Relaxed structures from a DFT study of an O vacancy holding one H in amorphous In-Ga-Zn oxide (In:Ga:Zn = 1:2:1)

They can include metastable forms and reference structures, such as a clean host or a free molecule. Learned potentials proposed many of the starting structures, and made any amorphous part.

A periodic cell (Ga36HIn18O98Zn18, charge +1), relaxed in r2SCAN:
171
Lattice="12.8828 0 0 0 12.8828 0 0 0 12.8828" pbc="T T T"
O 11.309 0.149 0.098
O 3.719 5.62 0.359
O 3.374 2.662 0.613
Ga 1.091 9.318 0.632
O 12.733 5.337 0.91
In 1.767 6.273 0.941
O 9.34 6.735 0.853
Ga 4.612 7.231 0.925
Zn 4.883 1.364 0.952
O 6.4 6.654 1.184
In 10.926 8.022 1.156
O 10.355 10.106 1.167
In 8.288 10.493 1.186
O 8.903 1.952 1.395
Ga 9.426 3.775 1.422
Ga 2.375 12.074 1.419
Zn 12.317 1.034 1.549
Ga 6.261 4.762 1.49
O 2.355 10.261 1.552
Ga 5.263 11.168 1.606
O 6.902 11.99 1.569
O 12.861 8.547 1.847
O 4.082 12.576 1.871
O 3.128 7.526 1.991
O 7.928 4.558 2.178
O 1.137 0.214 2.309
Zn 3.319 3.836 2.36
Zn 8.102 6.926 2.353
O 5.177 9.528 2.401
O 5.983 1.705 2.521
Ga 12.533 4.499 2.617
Ga 7.755 1.272 2.713
O 1.742 4.971 2.708
O 12.841 2.642 2.844
O 10.635 3.987 2.811
O 4.999 4.743 2.843
O 7.936 9.039 2.808
Zn 3.289 9.189 2.897
O 11.254 0.328 3.32
O 10.875 8.015 3.336
Ga 12.033 9.462 3.303
Ga 1.464 1.767 3.469
O 3.122 2.416 3.648
Ga 6.316 9.02 3.837
O 8.225 12.739 3.875
Zn 4.69 1.265 3.957
O 0.507 10.388 4.025
O 10.628 10.57 3.973
Zn 0.055 12.248 3.967
In 10.733 2.266 4.061
O 8.505 2.453 4.144
O 8.723 6.478 4.067
Zn 8.27 4.418 4.218
O 12.396 5.541 4.159
Ga 5.161 5.664 4.424
O 5.323 7.518 4.375
Ga 9.936 12.206 4.397
In 9.346 8.98 4.483
In 1.549 5.79 4.641
Zn 10.674 6.204 4.639
O 3.306 9.559 4.794
O 5.923 10.6 4.845
O 3.578 12.678 4.822
O 0.818 0.882 4.938
H 1.41 7.581 5.183
O 6.639 5.029 5.358
O 3.568 5.797 5.439
Ga 4.236 11.073 5.409
O 7.513 8.707 5.487
O 10.06 0.636 5.75
In 7.842 1.025 5.733
O 5.678 1.711 5.699
O 1.407 4.016 5.806
In 1.384 9.571 5.789
Ga 2.143 0.223 6.031
O 11.295 2.906 5.956
O 9.377 4.929 5.954
O 10.158 7.699 6.011
In 8.06 6.645 6.108
In 4.054 7.823 6.117
O 9.031 10.998 6.061
Ga 7.205 10.61 6.202
O 1.299 11.561 6.502
Zn 6.39 3.445 6.559
Ga 12.844 3.54 6.806
O 6.731 12.434 6.823
In 3.087 3.526 6.886
Ga 4.902 0.577 7.05
O 12.568 9.304 7
Ga 11.351 1.128 7.082
O 3.117 1.39 7.103
O 8.035 2.577 7.216
Ga 9.808 3.715 7.242
O 4.234 11.573 7.21
O 2.874 9.069 7.325
Ga 10.981 8.461 7.419
O 0.223 1.77 7.474
O 5.397 7.168 7.544
O 4.896 3.96 7.593
O 11.361 12.24 7.705
O 11.902 4.716 7.82
Ga 9.706 11.403 7.758
O 6.807 9.956 7.883
O 8.05 7.082 8.186
In 0.067 11.025 8.166
O 10.386 2.166 8.287
Ga 6.612 8.245 8.424
O 10.176 9.771 8.495
Zn 5.154 5.509 8.645
Ga 3.283 10.362 8.645
O 1.95 3.809 8.667
O 5.443 0.856 8.856
O 11.136 7.375 8.911
In 6.267 11.725 8.913
O 8.629 12.409 8.935
O 9.336 4.38 8.98
In 8.548 1.668 9.202
Ga 12.138 5.885 9.176
O 1.841 11.407 9.172
In 1.196 1.803 9.291
Ga 8.304 5.781 9.484
O 0.963 6.482 9.681
Ga 2.232 5.098 9.936
O 6.634 5.122 9.87
O 4.495 11.025 9.876
Zn 10.736 3.398 9.992
O 3.813 6.052 9.986
O 2.906 8.852 10.05
O 5.96 8.361 10.128
O 0.104 9.524 10.083
O 12.865 0.131 10.265
Ga 4.586 1.555 10.33
O 12.565 2.775 10.415
In 10.969 8.883 10.388
O 2.753 1.322 10.525
Ga 1.277 8.145 10.489
Ga 4.249 7.729 10.592
O 7.348 2.187 10.748
O 4.589 3.376 10.675
O 7.012 11.082 10.739
Zn 8.896 11.493 10.713
O 11.516 5.172 10.772
O 10.133 1.682 10.983
Ga 6.431 3.711 11.012
O 8.741 6.451 11.122
O 10.577 10.745 11.13
In 0.99 11.418 11.059
Ga 11.908 1.198 11.412
Zn 3.982 11.903 11.508
O 1.969 4.414 11.643
Ga 6.098 9.615 11.612
O 5.148 0.684 11.934
O 11.221 7.604 12.017
In 12.762 4.027 12.146
Ga 10.267 5.934 12.05
Ga 3.841 4.044 12.284
O 4.769 8.207 12.286
Zn 6.717 12.439 12.319
Zn 2.09 1.574 12.377
O 1.455 7.906 12.365
O 8.656 12.198 12.546
O 2.314 12.401 12.455
Zn 9.333 1.105 12.632
Zn 7.738 7.274 12.56
O 7.587 9.154 12.621
O 5.164 10.877 12.656
O 0.221 2.016 12.822
O 5.878 3.962 12.793
O 10.29 4.195 12.763
O 0.07 10.671 12.765
Ga 11.142 11.209 12.809

A periodic cell (Ga36HIn18O98Zn18, charge +1), relaxed in HSE06:
171
Lattice="12.8828 0 0 0 12.8828 0 0 0 12.8828" pbc="T T T"
O 11.304 0.155 0.11
O 3.709 5.589 0.374
O 3.378 2.647 0.607
Ga 1.059 9.325 0.626
O 12.776 5.318 0.917
O 9.335 6.754 0.855
Ga 4.613 7.197 0.908
Zn 4.874 1.343 0.954
In 1.778 6.27 0.952
In 10.896 8.054 1.146
O 6.399 6.644 1.19
O 10.328 10.12 1.157
In 8.271 10.471 1.175
O 8.915 1.971 1.405
Ga 9.448 3.787 1.431
Ga 2.361 12.06 1.398
Ga 6.275 4.757 1.489
O 6.883 11.939 1.528
Zn 12.325 1.045 1.553
O 2.32 10.254 1.557
Ga 5.243 11.143 1.577
O 12.814 8.581 1.837
O 4.069 12.551 1.831
O 3.14 7.517 1.973
O 7.94 4.553 2.178
O 1.139 0.207 2.301
Zn 3.335 3.848 2.366
Zn 8.109 6.933 2.362
O 5.172 9.538 2.42
O 5.997 1.688 2.514
Ga 12.563 4.495 2.625
Ga 7.775 1.335 2.741
O 1.758 4.982 2.727
O 12.87 2.643 2.848
O 10.665 3.972 2.812
O 7.931 9.036 2.814
O 5.023 4.746 2.85
Zn 3.29 9.18 2.881
O 10.856 8.036 3.33
Ga 12.007 9.481 3.3
O 11.258 0.354 3.35
Ga 1.483 1.752 3.458
O 3.135 2.405 3.625
Ga 6.32 9.027 3.842
O 8.226 12.776 3.874
Zn 4.709 1.275 3.966
O 0.473 10.386 4.047
O 10.598 10.589 3.956
Zn 0.064 12.258 3.972
In 10.742 2.282 4.077
O 8.74 6.471 4.072
O 8.524 2.471 4.166
Zn 8.277 4.435 4.229
O 12.413 5.547 4.156
Ga 5.171 5.681 4.426
O 5.344 7.53 4.39
Ga 9.929 12.229 4.393
In 9.344 8.995 4.486
Zn 10.697 6.238 4.628
In 1.556 5.785 4.656
O 3.307 9.555 4.787
O 3.604 12.66 4.797
O 0.856 0.876 4.935
O 5.938 10.586 4.866
H 1.405 7.58 5.189
O 6.645 5.046 5.363
O 3.569 5.842 5.408
Ga 4.247 11.061 5.399
O 7.538 8.704 5.495
In 7.852 1.02 5.75
O 5.706 1.694 5.701
O 10.05 0.634 5.769
In 1.391 9.564 5.776
O 1.415 4.041 5.851
Ga 2.184 0.201 6.006
O 11.297 2.901 5.967
O 9.381 4.933 5.971
O 10.177 7.719 6.008
In 8.094 6.651 6.106
In 4.05 7.826 6.109
O 9.034 11.007 6.07
Ga 7.218 10.609 6.216
Zn 6.383 3.445 6.545
O 1.326 11.552 6.483
Ga 12.836 3.55 6.82
O 6.743 12.432 6.839
In 3.064 3.484 6.928
Ga 4.922 0.564 7.048
O 12.588 9.307 6.998
Ga 11.347 1.144 7.094
O 3.144 1.375 7.071
O 8.029 2.573 7.224
O 4.236 11.578 7.19
Ga 9.778 3.71 7.253
O 2.877 9.076 7.308
Ga 11.001 8.471 7.419
O 0.216 1.788 7.495
O 4.874 3.982 7.548
O 5.364 7.191 7.557
O 11.377 12.251 7.702
O 11.917 4.729 7.835
Ga 9.721 11.414 7.758
O 6.813 9.955 7.889
In 0.079 11.035 8.12
O 8.028 7.068 8.178
O 10.373 2.173 8.293
Ga 6.604 8.244 8.411
O 10.203 9.784 8.488
Zn 5.146 5.509 8.629
Ga 3.261 10.353 8.638
O 1.952 3.792 8.694
O 5.431 0.837 8.861
O 11.157 7.393 8.912
In 6.244 11.709 8.912
O 8.649 12.414 8.937
O 9.338 4.394 8.98
In 8.551 1.656 9.206
Ga 12.14 5.894 9.187
O 1.811 11.386 9.171
In 1.161 1.818 9.32
Ga 8.287 5.776 9.484
O 0.965 6.477 9.702
O 4.472 11.026 9.85
Ga 2.232 5.095 9.946
O 6.626 5.104 9.853
Zn 10.722 3.413 10.007
O 3.811 6.04 9.982
O 2.906 8.831 10.042
O 5.955 8.367 10.113
O 0.115 9.514 10.105
O 12.857 0.156 10.29
Ga 4.573 1.537 10.331
O 12.551 2.793 10.432
In 10.993 8.895 10.382
O 2.74 1.322 10.512
Ga 1.283 8.139 10.506
Ga 4.254 7.717 10.572
O 7.352 2.195 10.728
O 4.591 3.352 10.685
O 6.995 11.079 10.731
Zn 8.885 11.492 10.707
O 11.519 5.186 10.782
O 10.13 1.701 11.002
Ga 6.425 3.705 11.006
In 0.95 11.421 11.047
O 8.72 6.419 11.129
O 10.563 10.733 11.133
Ga 11.897 1.216 11.432
Zn 3.973 11.885 11.502
O 1.971 4.399 11.641
Ga 6.097 9.597 11.601
O 5.141 0.661 11.925
Ga 10.261 5.947 12.047
O 11.187 7.622 12.017
In 12.767 4.038 12.148
Ga 3.839 4.024 12.286
O 4.79 8.153 12.267
Zn 6.708 12.409 12.316
Zn 2.084 1.566 12.37
O 1.443 7.904 12.383
O 2.291 12.38 12.435
O 8.656 12.196 12.536
Zn 9.329 1.096 12.648
Zn 7.728 7.264 12.562
O 7.581 9.146 12.61
O 5.129 10.828 12.635
O 0.214 2.026 12.82
O 5.884 3.977 12.785
O 10.309 4.225 12.782
O 0.047 10.675 12.752
Ga 11.119 11.221 12.803

A periodic cell (Ga36HIn18O98Zn18, net moment 1 μB), relaxed in r2SCAN:
171
Lattice="12.8828 0 0 0 12.8828 0 0 0 12.8828" pbc="T T T"
O 11.382 0.108 0.037
O 3.664 5.609 0.325
O 3.359 2.648 0.577
Ga 1.135 9.23 0.593
O 12.75 5.248 0.845
Zn 4.829 1.325 0.948
O 9.384 6.832 0.863
Ga 4.602 7.192 0.882
In 1.718 6.32 1
O 6.403 6.666 1.157
In 10.949 8.171 1.2
O 10.277 10.166 1.155
In 8.235 10.517 1.182
O 8.755 2.028 1.287
Ga 9.381 3.808 1.381
Ga 2.31 12.015 1.418
Zn 12.224 1.048 1.521
Ga 6.255 4.778 1.485
O 2.369 10.196 1.524
O 6.839 11.979 1.541
Ga 5.216 11.131 1.599
O 0.209 8.131 1.767
O 4.022 12.533 1.857
O 3.171 7.503 2.001
O 1.028 0.131 2.24
O 7.92 4.623 2.177
Zn 3.301 3.777 2.362
Zn 8.144 6.961 2.36
O 5.218 9.503 2.422
O 5.92 1.704 2.508
Ga 12.563 4.471 2.574
Ga 7.713 1.369 2.694
O 10.64 4.003 2.724
O 1.745 4.943 2.683
O 12.826 2.627 2.834
O 4.992 4.72 2.831
O 8.011 9.065 2.828
Zn 3.332 9.16 2.908
O 11.121 0.466 3.193
O 10.978 8.098 3.331
Ga 1.376 1.622 3.431
Ga 12.719 8.659 3.539
O 3.038 2.296 3.569
Zn 12.626 12.027 3.844
Zn 4.641 1.225 3.949
Ga 6.371 8.987 3.866
O 0.565 10.288 3.946
O 8.12 12.817 3.861
O 8.788 6.435 4.045
In 10.743 2.352 4.061
O 8.493 2.51 4.114
O 12.417 5.555 4.094
O 10.763 10.829 4.081
Zn 8.296 4.447 4.227
Ga 9.859 12.351 4.322
Ga 5.23 5.619 4.424
O 5.348 7.481 4.417
In 9.525 9.212 4.482
In 1.607 5.721 4.65
Zn 10.704 6.216 4.602
H 0.72 7.827 4.631
O 0.689 0.688 4.849
O 3.293 9.521 4.798
O 3.561 12.631 4.845
O 5.909 10.559 4.86
O 6.707 5.029 5.387
O 7.624 8.738 5.435
Ga 4.227 11.028 5.441
O 3.67 5.553 5.481
O 10.014 0.736 5.709
In 7.783 1.067 5.732
O 5.614 1.736 5.675
O 1.45 3.889 5.714
In 1.393 9.691 5.815
O 11.402 2.946 5.937
Ga 2.069 0.24 5.978
O 9.469 4.977 5.99
O 10.229 7.778 5.965
In 8.16 6.714 6.072
In 3.947 7.702 6.12
O 8.986 11.041 6.09
Ga 7.19 10.612 6.202
Zn 6.39 3.47 6.596
O 1.312 11.602 6.608
Ga 0.091 3.495 6.836
In 3.177 3.533 6.794
O 6.67 12.44 6.808
Ga 4.865 0.569 7.025
Ga 11.319 1.169 7.036
O 3.09 1.385 7.046
O 12.608 9.344 7.046
O 4.228 11.531 7.241
O 7.914 2.507 7.272
Ga 10.133 3.922 7.309
O 2.828 9.061 7.307
O 0.236 1.704 7.446
Ga 11.025 8.495 7.418
O 5.336 7.153 7.564
O 4.921 3.89 7.705
O 11.319 12.284 7.683
O 11.95 4.722 7.777
Ga 9.686 11.417 7.764
O 6.788 9.942 7.873
O 10.397 2.253 8.241
O 8.026 7.09 8.158
In 0.028 11.093 8.215
Ga 6.571 8.234 8.397
O 1.897 3.8 8.534
O 10.198 9.789 8.495
Ga 3.248 10.34 8.648
Zn 5.223 5.486 8.663
O 5.404 0.841 8.854
O 11.131 7.368 8.894
In 6.22 11.71 8.895
O 8.608 12.427 8.933
O 9.438 4.495 9.006
In 8.552 1.689 9.118
Ga 12.128 5.879 9.183
O 1.819 11.37 9.245
In 1.164 1.772 9.277
Ga 8.344 5.852 9.505
O 0.973 6.457 9.617
Ga 2.252 5.071 9.82
O 6.71 5.108 9.916
O 4.475 10.981 9.888
O 3.833 6.006 9.964
O 2.905 8.802 9.983
O 5.957 8.326 10.117
O 0.07 9.494 10.098
O 12.822 0.092 10.244
Zn 10.64 3.444 10.165
Ga 4.532 1.533 10.312
O 12.528 2.761 10.373
Ga 1.272 8.125 10.439
In 10.929 8.863 10.403
O 2.711 1.324 10.521
Ga 4.238 7.694 10.565
O 4.646 3.34 10.668
O 6.987 11.062 10.715
Zn 8.868 11.543 10.723
O 11.564 5.205 10.812
O 10.125 1.687 10.934
O 7.513 2.209 10.852
Ga 6.467 3.685 11.042
O 8.836 6.639 11.081
O 10.528 10.729 11.135
In 0.903 11.374 11.105
Ga 11.867 1.171 11.406
O 2.03 4.318 11.496
Zn 3.925 11.873 11.494
Ga 6.059 9.605 11.583
O 5.103 0.665 11.913
In 0.001 4.009 12.065
Ga 10.303 6.012 12.092
O 11.291 7.657 12.076
Ga 3.837 4.036 12.253
O 1.532 7.867 12.289
O 4.739 8.193 12.257
Zn 6.649 12.395 12.307
Zn 8.891 1.369 12.369
Zn 2.064 1.537 12.389
O 2.261 12.36 12.447
O 8.594 12.331 12.497
O 10.08 4.245 12.65
Zn 7.764 7.311 12.567
O 7.538 9.18 12.624
O 5.114 10.853 12.644
O 0.204 2.021 12.795
O 5.872 3.972 12.793
O 0.014 10.535 12.806
Ga 11.107 11.218 12.806

A periodic cell (Ga36HIn18O98Zn18, net moment 1 μB), relaxed in HSE06:
171
Lattice="12.8828 0 0 0 12.8828 0 0 0 12.8828" pbc="T T T"
O 11.376 0.112 0.051
O 3.651 5.581 0.341
O 3.36 2.635 0.571
Ga 1.109 9.236 0.589
Zn 4.823 1.31 0.946
O 12.787 5.239 0.86
O 9.381 6.845 0.864
Ga 4.598 7.161 0.864
In 1.725 6.321 1.012
O 10.256 10.165 1.136
O 6.396 6.655 1.161
In 10.935 8.182 1.19
In 8.222 10.478 1.184
O 8.77 2.044 1.299
Ga 9.405 3.816 1.396
Ga 2.303 12.006 1.393
Zn 12.233 1.053 1.527
Ga 6.268 4.773 1.486
O 2.338 10.194 1.527
O 6.836 11.926 1.516
Ga 5.208 11.11 1.577
O 0.177 8.156 1.766
O 4.018 12.511 1.815
O 3.177 7.501 1.979
O 1.044 0.14 2.228
O 7.933 4.625 2.175
Zn 3.315 3.795 2.368
Zn 8.156 6.95 2.369
O 5.211 9.514 2.442
O 5.938 1.688 2.495
Ga 12.585 4.471 2.589
Ga 7.733 1.41 2.714
O 10.663 3.99 2.739
O 1.76 4.958 2.704
O 12.85 2.632 2.835
O 5.017 4.723 2.841
O 7.996 9.046 2.831
Zn 3.33 9.154 2.894
O 11.14 0.477 3.224
O 10.957 8.106 3.317
Ga 1.399 1.627 3.416
Ga 12.686 8.689 3.533
O 3.058 2.296 3.553
Zn 12.653 12.059 3.845
Ga 6.369 8.987 3.874
O 8.13 12.846 3.866
Zn 4.663 1.237 3.953
O 0.537 10.304 3.957
In 10.747 2.356 4.076
O 8.512 2.522 4.132
O 12.435 5.563 4.099
O 8.8 6.43 4.057
O 10.713 10.821 4.061
Zn 8.301 4.455 4.241
Ga 9.86 12.358 4.326
Ga 5.24 5.627 4.434
O 5.358 7.486 4.433
In 9.515 9.205 4.477
Zn 10.721 6.233 4.605
In 1.615 5.731 4.663
H 0.672 7.863 4.65
O 0.735 0.701 4.843
O 3.292 9.516 4.792
O 3.589 12.611 4.811
O 5.922 10.542 4.882
O 6.715 5.035 5.394
O 7.645 8.734 5.441
Ga 4.237 11.015 5.431
O 3.678 5.574 5.476
O 10.018 0.738 5.719
In 7.793 1.049 5.748
O 5.642 1.714 5.669
O 1.459 3.917 5.747
In 1.396 9.676 5.794
Ga 2.118 0.219 5.943
O 11.409 2.949 5.943
O 9.479 4.986 6.009
O 10.244 7.794 5.967
In 8.189 6.718 6.076
In 3.941 7.698 6.114
O 8.986 11.058 6.11
Ga 7.202 10.609 6.217
Zn 6.387 3.457 6.586
O 1.339 11.593 6.572
Ga 0.092 3.498 6.841
In 3.159 3.515 6.821
O 6.673 12.431 6.825
Ga 4.884 0.56 7.022
O 3.118 1.381 7.001
O 12.62 9.358 7.041
Ga 11.311 1.188 7.051
O 4.221 11.535 7.221
O 7.883 2.467 7.29
Ga 10.158 3.95 7.327
O 2.827 9.06 7.287
Ga 11.04 8.509 7.419
O 0.223 1.724 7.472
O 5.306 7.168 7.573
O 4.908 3.898 7.674
O 11.329 12.3 7.688
O 11.961 4.729 7.787
Ga 9.697 11.428 7.773
O 6.782 9.937 7.875
O 10.38 2.272 8.241
O 8.004 7.077 8.152
In 0.045 11.115 8.154
Ga 6.56 8.23 8.386
O 10.218 9.8 8.492
O 1.899 3.792 8.552
Zn 5.208 5.484 8.649
Ga 3.224 10.333 8.633
O 5.385 0.82 8.858
O 11.151 7.388 8.895
In 6.19 11.692 8.892
O 8.628 12.439 8.939
O 9.453 4.521 9.009
In 8.55 1.685 9.119
Ga 12.125 5.889 9.194
O 1.787 11.352 9.23
In 1.131 1.796 9.305
Ga 8.324 5.844 9.503
O 0.971 6.452 9.632
Ga 2.245 5.067 9.831
O 6.7 5.083 9.889
O 4.445 10.982 9.861
O 3.825 5.997 9.962
O 2.902 8.783 9.972
O 5.949 8.327 10.104
O 0.085 9.483 10.119
Zn 10.631 3.458 10.181
O 12.822 0.121 10.27
Ga 4.517 1.518 10.312
O 12.518 2.785 10.392
In 10.958 8.886 10.397
O 2.696 1.33 10.506
Ga 4.239 7.686 10.546
Ga 1.277 8.116 10.454
O 4.646 3.318 10.681
O 6.97 11.052 10.699
Zn 8.855 11.547 10.72
O 7.524 2.226 10.841
O 11.567 5.221 10.822
O 10.129 1.707 10.949
Ga 6.459 3.681 11.038
O 8.798 6.585 11.098
O 10.517 10.728 11.138
In 0.87 11.376 11.085
Ga 11.859 1.187 11.429
O 2.023 4.31 11.499
Zn 3.921 11.853 11.491
Ga 6.062 9.585 11.573
O 5.096 0.643 11.901
In 12.88 4.021 12.077
Ga 10.29 6.02 12.088
O 11.252 7.672 12.068
O 4.754 8.149 12.239
Ga 3.829 4.019 12.255
O 1.522 7.864 12.303
Zn 6.641 12.362 12.3
Zn 8.883 1.372 12.375
Zn 2.055 1.529 12.379
O 2.242 12.338 12.423
O 8.58 12.344 12.479
Zn 7.751 7.298 12.577
O 7.536 9.17 12.613
O 5.097 10.812 12.627
O 10.12 4.264 12.681
O 0.198 2.031 12.793
O 5.877 3.987 12.787
O -0.001 10.54 12.791
Ga 11.091 11.227 12.802

A periodic cell (Ga36HIn18O98Zn18, charge -1), relaxed in r2SCAN:
171
Lattice="12.8828 0 0 0 12.8828 0 0 0 12.8828" pbc="T T T"
O 11.391 12.856 0.015
O 0.043 10.43 0.087
O 3.695 5.71 0.189
O 3.367 2.698 0.538
O 12.764 5.093 0.673
Ga 1.23 9.131 0.697
O 9.34 6.959 0.843
Ga 4.572 7.306 0.782
In 1.72 6.244 0.932
Zn 4.799 1.41 0.99
O 6.369 6.77 1.084
O 8.476 1.906 1.173
Ga 9.078 3.687 1.216
In 8.213 10.504 1.177
In 11.028 8.142 1.281
O 10.269 10.1 1.276
Ga 6.184 4.899 1.435
Ga 2.281 12.001 1.42
Zn 12.215 0.983 1.497
O 2.419 10.196 1.567
O 6.88 12.142 1.61
Ga 5.231 11.27 1.666
O 0.284 7.947 1.764
O 3.168 7.567 1.931
O 3.961 12.607 1.894
O 10.607 3.75 2.227
O 7.817 4.648 2.161
O 0.923 12.818 2.321
Zn 3.22 3.702 2.427
Ga 12.487 4.318 2.364
Zn 8.126 7.053 2.356
Ga 7.54 1.013 2.525
O 5.277 9.659 2.497
O 5.814 1.647 2.612
O 1.686 4.902 2.597
O 4.888 4.766 2.746
O 12.834 2.529 2.805
O 10.854 0.646 2.931
O 8.045 9.14 2.857
Zn 3.402 9.162 2.98
O 11.093 8.026 3.402
Ga 1.286 1.469 3.465
O 2.939 2.196 3.61
Ga 0.089 8.144 3.666
In 10.62 2.457 3.931
O 12.146 5.231 3.944
Zn 12.791 11.659 3.947
O 8.135 12.727 3.865
Zn 4.53 1.066 3.996
O 8.44 2.536 4.043
O 8.764 6.407 4.004
Ga 6.4 9.096 3.95
O 10.937 10.947 4.037
Zn 8.175 4.449 4.173
O 0.607 9.846 4.15
Ga 9.961 12.45 4.172
Ga 5.134 5.714 4.311
O 5.325 7.562 4.377
In 1.309 5.904 4.456
In 9.694 9.276 4.516
Zn 10.645 6.183 4.6
O 3.332 9.531 4.84
O 0.64 0.468 4.865
O 3.517 12.527 4.997
O 5.906 10.605 5.055
O 6.608 5.11 5.271
O 3.546 5.635 5.302
O 7.685 8.751 5.402
O 10.001 0.718 5.639
In 7.824 1.146 5.603
O 5.588 1.754 5.678
O 1.306 4.141 5.662
Ga 4.24 10.979 5.839
O 11.269 2.939 5.852
Ga 2.042 0.196 6.044
O 9.392 5.008 6.038
In 8.165 6.759 6.032
O 10.325 7.79 5.986
In 1.519 9.571 6.02
In 3.954 7.765 6.109
O 9.184 10.843 6.075
Ga 7.347 10.697 6.221
Zn 6.346 3.567 6.439
H 2.105 7.654 6.455
In 3.107 3.862 6.609
Ga 12.812 3.553 6.672
O 1.417 11.538 6.782
O 7.167 12.511 6.91
Ga 11.259 1.203 6.994
Ga 4.792 0.941 7.139
O 2.949 1.57 7.086
O 7.912 2.693 7.105
O 0.198 1.797 7.34
O 12.756 9.301 7.276
O 3.589 9.664 7.255
Ga 9.96 3.887 7.385
O 4.526 12.029 7.414
O 5.322 7.121 7.524
Ga 11.117 8.472 7.476
O 11.392 12.291 7.524
O 4.876 3.928 7.587
Ga 9.784 11.411 7.741
O 11.837 4.671 7.761
O 6.809 9.993 7.854
O 8.01 7.22 8.097
O 10.234 2.185 8.221
Ga 6.501 8.288 8.328
O 2.013 3.977 8.443
In 0.011 11.162 8.371
O 10.327 9.805 8.538
Zn 5.244 5.461 8.659
In 8.277 1.552 8.818
In 6.167 11.764 8.802
O 5.663 1.079 8.884
O 11.111 7.279 8.921
Ga 3.25 10.257 8.945
In 1.515 1.951 8.959
O 8.84 12.41 9.023
O 9.405 4.636 9.065
Ga 11.941 5.683 9.265
O 1.854 11.311 9.429
Ga 8.367 6.065 9.479
Ga 2.248 5.134 9.827
O 0.81 6.341 9.759
O 2.795 8.604 9.799
O 3.849 6.015 9.946
O 6.718 5.38 9.994
O 5.899 8.406 10.058
O 4.521 10.91 10.096
O 0 2.539 10.232
O 0.008 9.43 10.23
O 12.55 12.571 10.213
Ga 4.68 1.646 10.342
O 2.866 1.289 10.41
Ga 4.229 7.696 10.537
Ga 1.157 8.036 10.489
In 10.838 8.702 10.46
O 7.763 2.564 10.562
O 4.751 3.449 10.617
Zn 9.714 3.505 10.675
O 6.966 11.236 10.652
Zn 8.897 11.455 10.726
O 11.403 5.001 10.913
Ga 6.573 3.855 11.018
O 8.979 6.994 10.965
Ga 12.033 1.132 11.221
In 0.848 11.26 11.237
O 10.402 10.48 11.311
O 10.376 1.873 11.364
O 2.099 4.264 11.451
Ga 5.934 9.786 11.478
Zn 3.93 12.032 11.563
O 5.2 0.794 11.944
In 0.047 3.86 11.879
Ga 10.233 6.059 12.123
Ga 3.902 4.086 12.223
O 11.406 7.545 12.164
O 4.619 8.38 12.191
Zn 2.11 1.584 12.257
O 1.613 7.848 12.291
Zn 6.724 12.49 12.299
O 9.275 4.464 12.433
Zn 7.791 7.472 12.506
O 2.227 12.402 12.461
O 7.39 9.298 12.575
O 8.623 12.144 12.578
O 0.252 1.902 12.747
O 5.173 11.04 12.71
Zn 9.549 0.922 12.798
O 5.892 4.015 12.761
Ga 11.13 11.067 12.881
